Relaxed structures: P-3m1 HfSe2(0001) on P-6m2 GaSe(0001)

1 cell of HfSe2(0001) on 1 of GaSe(0001), with [1-210] along [11-20]; the film is strained by +0.1% and +0.1% in the plane and +0.2% along its normal. The learned potential PET-MAD placed the film on the substrate, for up to three pairs of terminations. DFT then relaxed up to 6 Å on each side of the interface, with the rest of the substrate held and the rest of the film rigid, and the same atoms of each slab alone.

The interface (8 Ga, 4 Hf and 16 Se atoms), relaxed in r2SCAN+rVV10:
28
Lattice="3.7598 0 0 -1.8799 3.2561 0 0 0 67.2" pbc="T T F"
Se 1.879 1.089 6.726
Ga 3.757 0.003 7.888
Ga 0.001 0 10.329
Se 1.88 1.085 11.489
Se 0 0 14.756
Ga 0 2.171 15.913
Ga 0 2.171 18.345
Se 0 0 19.502
Se 1.88 1.085 22.769
Ga 0 0 23.927
Ga 0 0 26.359
Se 1.88 1.085 27.517
Se 0 0 30.784
Ga -0.001 2.171 31.94
Ga -0.003 2.171 34.373
Se 3.756 0 35.529
Se -0.044 2.199 38.727
Hf 1.835 1.114 40.283
Se 3.714 0.029 41.839
Se -0.053 2.206 44.939
Hf 1.827 1.12 46.493
Se 3.707 0.035 48.047
Se -0.053 2.206 51.143
Hf 1.827 1.12 52.697
Se 3.707 0.035 54.251
Se -0.055 2.2 57.366
Hf 1.831 1.108 58.919
Se 3.707 0.031 60.471

The strained slab of P-3m1 HfSe2(0001) alone (4 Hf and 8 Se atoms), relaxed in r2SCAN+rVV10:
12
Lattice="3.7598 0 0 -1.8799 3.2561 0 0 0 35.84" pbc="T T F"
Se -0.057 2.207 7.054
Hf 1.819 1.116 8.606
Se 3.702 0.04 10.155
Se -0.056 2.208 13.254
Hf 1.824 1.123 14.808
Se 3.704 0.037 16.361
Se -0.056 2.208 19.458
Hf 1.824 1.123 21.012
Se 3.704 0.037 22.565
Se -0.058 2.202 25.681
Hf 1.828 1.11 27.233
Se 3.704 0.034 28.786

The interface (8 Ga, 4 Hf and 16 Se atoms), relaxed in r2SCAN+rVV10:
28
Lattice="3.7598 0 0 -1.8799 3.2561 0 0 0 67.2" pbc="T T F"
Se -0.001 0.003 6.727
Ga -0.002 2.173 7.888
Ga 0.001 2.171 10.329
Se 0 0 11.49
Se 1.88 1.085 14.757
Ga 0 0 15.915
Ga 0 0 18.347
Se 1.88 1.085 19.505
Se 0 0 22.772
Ga 0 2.171 23.93
Ga 0 2.171 26.361
Se 0 0 27.518
Se 1.88 1.085 30.785
Ga 3.759 0 31.942
Ga 3.756 0.001 34.375
Se 1.876 1.086 35.533
Se 3.73 0.004 38.727
Hf -0.03 2.174 40.283
Se 1.849 1.089 41.839
Se 3.725 0.005 44.937
Hf -0.035 2.175 46.491
Se 1.845 1.09 48.044
Se 3.725 0.005 51.141
Hf -0.035 2.175 52.694
Se 1.845 1.09 54.248
Se 1.842 3.255 57.364
Hf -0.032 2.163 58.916
Se 1.845 1.086 60.469
